Relaxed structures from a DFT study of C on O's site in SnO2 (P42/mnm)

They can include metastable forms, forms that only their symmetry keeps from distorting, and reference structures, such as a clean host or a free molecule. Many lattices were held, and may come from another functional. Learned potentials proposed many of the starting structures, and made any amorphous part.

A supercell with the defect (1 C, 47 O and 24 Sn atoms, charge +2), relaxed in r2SCAN:
72
Lattice="0 0 -9.602 -9.5191 0 3.2007 4.7596 9.5191 0" pbc="T T T"
O -0.913 0.917 -7.997
Sn -2.433 2.378 -7.996
O 0.955 3.81 -8.007
O -0.905 5.694 -7.959
Sn 2.337 7.131 -8.001
O 0.907 8.581 -8.007
O -1.591 8.209 -6.504
Sn -0.081 0.049 -6.356
O -8.04 1.384 -6.383
O -3.295 1.444 -6.377
O -6.189 3.24 -6.386
O -1.474 3.361 -6.396
Sn -4.784 4.735 -6.401
Sn 0.048 4.715 -6.439
O -3.355 6.222 -6.448
O 1.425 6.215 -6.374
O 3.319 8.048 -6.418
Sn -0.028 9.509 -6.416
Sn -3.201 7.649 -5.029
O -0.934 0.958 -4.781
Sn -7.117 2.351 -4.799
Sn -2.378 2.435 -4.8
O 0.88 3.839 -4.805
O -3.853 3.854 -4.793
O -5.674 5.727 -4.807
Sn 2.393 7.126 -4.788
O 0.934 8.58 -4.818
O -5.723 0.824 -4.749
O -0.791 5.938 -4.573
C -1.372 7.012 -4.214
Sn -4.618 0.051 -3.203
O -8.081 1.421 -3.224
O -3.278 1.537 -3.201
O -6.23 3.294 -3.196
O -1.452 3.39 -3.221
Sn -4.779 4.77 -3.195
O 1.511 6.174 -3.167
O -3.409 6.304 -3.198
O 3.309 8.076 -3.214
Sn 0.131 4.674 -3.09
O -1.011 7.645 -3.13
O -5.704 0.847 -1.656
O -0.94 1.001 -1.681
O -3.788 8.608 -1.653
Sn -7.135 2.343 -1.614
Sn -2.375 2.463 -1.594
O -3.838 3.873 -1.59
O -0.963 5.576 -1.562
O -5.708 5.67 -1.591
Sn -2.454 7.013 -1.56
Sn 2.412 7.138 -1.592
O 0.999 8.627 -1.608
O 0.96 3.766 -1.509
Sn -0.116 0.115 -0.096
O -1.46 8.025 -0.067
O -3.284 1.443 -0.025
O -8.063 1.451 -0.014
O -6.254 3.292 -0.02
O -1.436 3.279 0.046
Sn -4.808 4.742 0.014
Sn 0 4.754 0.039
O 1.444 6.221 -0.004
O 3.32 8.075 0.021
Sn -4.743 9.509 -0.027
Sn 0.008 9.497 -0.026
O -3.345 6.19 0.051
O -5.627 0.951 1.558
Sn -7.107 2.329 1.603
O -3.871 3.815 1.601
O -5.72 5.648 1.617
Sn -2.365 7.154 1.579
O -3.895 8.595 1.587

A supercell with the defect (1 C, 47 O and 24 Sn atoms, charge +2), relaxed in HSE06:
72
Lattice="0 0 -9.602 -9.5191 0 3.2007 4.7596 9.5191 0" pbc="T T T"
O -0.906 0.91 -7.998
Sn -2.433 2.38 -7.997
O 0.955 3.806 -8.012
O -0.9 5.688 -7.958
Sn 2.342 7.134 -8.002
O 0.907 8.583 -8.008
O -3.365 6.227 -6.458
O -1.591 8.208 -6.514
O -8.04 1.387 -6.384
O -3.291 1.449 -6.379
O -6.195 3.239 -6.387
O -1.469 3.358 -6.396
Sn -4.788 4.734 -6.402
Sn 0.06 4.708 -6.447
O 1.429 6.216 -6.376
O 3.316 8.05 -6.417
Sn -0.027 9.507 -6.419
Sn -0.088 0.055 -6.348
Sn -3.193 7.638 -5.037
O -5.711 0.827 -4.751
O -0.935 0.959 -4.778
Sn -7.115 2.346 -4.8
Sn -2.378 2.442 -4.8
O 0.876 3.846 -4.804
O -3.856 3.858 -4.792
O -5.674 5.722 -4.807
Sn 2.392 7.125 -4.787
O 0.933 8.583 -4.816
O -0.794 5.943 -4.559
C -1.376 7.009 -4.204
Sn -4.609 0.057 -3.204
O -8.077 1.418 -3.223
O -3.271 1.54 -3.201
O -6.236 3.292 -3.197
O -1.45 3.386 -3.217
Sn -4.781 4.772 -3.193
O 1.511 6.177 -3.167
O -3.414 6.304 -3.186
O 3.305 8.075 -3.214
Sn 0.129 4.677 -3.088
O -1.027 7.651 -3.132
O -5.694 0.85 -1.657
O -0.94 0.999 -1.676
O -3.799 8.609 -1.651
Sn -7.133 2.341 -1.614
Sn -2.376 2.463 -1.592
O -3.845 3.87 -1.589
O -0.957 5.579 -1.559
O -5.71 5.666 -1.589
Sn -2.46 7.01 -1.556
Sn 2.411 7.137 -1.592
O 0.993 8.626 -1.608
O 0.96 3.771 -1.513
Sn -0.116 0.115 -0.099
O -1.466 8.024 -0.068
O -3.281 1.445 -0.022
O -8.06 1.452 -0.016
O -6.256 3.288 -0.021
O -1.441 3.281 0.045
Sn -4.81 4.74 0.015
Sn 0.002 4.754 0.038
O 1.45 6.221 0
O 3.319 8.074 0.016
Sn -4.745 9.51 -0.024
Sn 0.008 9.496 -0.027
O -3.343 6.189 0.052
O -5.629 0.947 1.557
Sn -7.107 2.329 1.602
O -3.875 3.814 1.603
O -5.72 5.644 1.614
Sn -2.363 7.154 1.577
O -3.895 8.601 1.586

A supercell with the defect (1 C, 47 O and 24 Sn atoms, charge +2), relaxed in PBEsol:
72
Lattice="0 0 -9.602 -9.5191 0 3.2007 4.7596 9.5191 0" pbc="T T T"
O -0.91 0.921 -7.998
Sn -2.437 2.375 -7.997
O 0.952 3.809 -8.007
O -0.898 5.701 -7.956
Sn 2.335 7.128 -8.001
O 0.897 8.574 -8.006
O -1.603 8.216 -6.494
Sn -0.079 0.046 -6.361
O -8.028 1.377 -6.382
O -3.288 1.436 -6.375
O -6.19 3.243 -6.386
O -1.485 3.366 -6.399
Sn -4.78 4.739 -6.4
Sn 0.047 4.713 -6.438
O -3.344 6.219 -6.443
O 1.428 6.213 -6.372
O 3.317 8.045 -6.419
Sn -0.03 9.509 -6.414
Sn -3.206 7.657 -5.026
O -0.926 0.959 -4.784
Sn -7.114 2.353 -4.799
Sn -2.376 2.434 -4.801
O -3.861 3.847 -4.793
O 0.872 3.832 -4.805
O -5.661 5.738 -4.805
Sn 2.394 7.127 -4.788
O 0.929 8.576 -4.819
O -5.726 0.819 -4.747
O -0.797 5.936 -4.583
C -1.377 7.011 -4.212
Sn -4.617 0.05 -3.203
O -8.076 1.418 -3.227
O -3.274 1.537 -3.2
O -6.236 3.3 -3.195
O -1.46 3.398 -3.222
Sn -4.776 4.771 -3.195
O 1.516 6.172 -3.169
O -3.399 6.304 -3.207
O 3.305 8.08 -3.214
Sn 0.133 4.674 -3.09
O -1.005 7.636 -3.126
O -5.705 0.843 -1.656
O -0.931 1.007 -1.685
O -3.787 8.606 -1.656
Sn -7.136 2.341 -1.616
Sn -2.372 2.465 -1.594
O -3.839 3.874 -1.589
O -0.965 5.573 -1.564
O -5.7 5.675 -1.591
Sn -2.457 7.01 -1.559
Sn 2.416 7.139 -1.591
O 0.998 8.626 -1.607
O 0.954 3.761 -1.506
Sn -0.117 0.118 -0.097
O -1.465 8.026 -0.067
O -8.057 1.448 -0.013
O -3.277 1.437 -0.028
O -6.264 3.298 -0.022
O -1.437 3.278 0.049
Sn -4.81 4.741 0.014
Sn -0.002 4.756 0.041
O 1.448 6.219 -0.005
O 3.322 8.073 0.023
Sn -4.738 9.507 -0.029
Sn 0.008 9.496 -0.027
O -3.343 6.188 0.055
O -5.615 0.96 1.558
Sn -7.105 2.33 1.604
O -3.879 3.81 1.601
O -5.719 5.645 1.618
Sn -2.363 7.157 1.582
O -3.901 8.589 1.589

A supercell with the defect (1 C, 47 O and 24 Sn atoms, charge +2), relaxed in RPBE:
72
Lattice="0 0 -9.602 -9.5191 0 3.2007 4.7596 9.5191 0" pbc="T T T"
O -0.919 0.925 -7.998
Sn -2.441 2.374 -7.997
O 0.96 3.817 -8.004
O -0.907 5.703 -7.955
Sn 2.332 7.123 -8
O 0.904 8.576 -8.004
O -1.601 8.218 -6.486
Sn -0.069 0.037 -6.374
O -8.028 1.37 -6.379
O -3.296 1.435 -6.375
O -6.178 3.239 -6.386
O -1.489 3.37 -6.4
Sn -4.772 4.74 -6.397
Sn 0.037 4.717 -6.433
O -3.333 6.217 -6.423
O 1.416 6.217 -6.369
O 3.329 8.037 -6.423
Sn -0.031 9.51 -6.412
Sn -3.216 7.68 -5.015
O -0.928 0.95 -4.792
Sn -7.111 2.358 -4.798
Sn -2.373 2.426 -4.802
O -3.852 3.845 -4.792
O 0.875 3.826 -4.807
O -5.679 5.724 -4.806
Sn 2.395 7.128 -4.79
O 0.944 8.586 -4.82
O -5.743 0.807 -4.743
O -0.814 5.934 -4.597
C -1.38 7.019 -4.22
Sn -4.623 0.048 -3.203
O -8.082 1.421 -3.231
O -3.29 1.544 -3.199
O -6.223 3.295 -3.192
O -1.459 3.401 -3.228
Sn -4.772 4.77 -3.197
O 1.515 6.169 -3.169
O -3.405 6.312 -3.216
O 3.318 8.075 -3.216
Sn 0.134 4.673 -3.092
O -0.992 7.634 -3.126
O -5.721 0.83 -1.655
O -0.937 1.006 -1.694
O -3.763 8.614 -1.662
Sn -7.137 2.339 -1.617
Sn -2.372 2.468 -1.596
O -3.828 3.883 -1.587
O -0.979 5.562 -1.565
O -5.705 5.674 -1.594
Sn -2.456 7.008 -1.561
Sn 2.421 7.142 -1.59
O 1.014 8.633 -1.607
O 0.956 3.76 -1.503
Sn -0.123 0.127 -0.098
O -1.456 8.02 -0.064
O -8.062 1.448 -0.01
O -3.283 1.436 -0.032
O -6.259 3.298 -0.023
Sn -4.812 4.744 0.014
Sn -0.004 4.757 0.043
O 1.435 6.226 -0.01
O 3.337 8.066 0.03
Sn -4.732 9.502 -0.034
Sn 0.008 9.492 -0.027
O -1.427 3.271 0.05
O -3.355 6.197 0.058
O -5.616 0.962 1.556
Sn -7.104 2.33 1.605
O -3.871 3.815 1.598
O -5.723 5.645 1.623
Sn -2.365 7.158 1.589
O -3.899 8.588 1.595
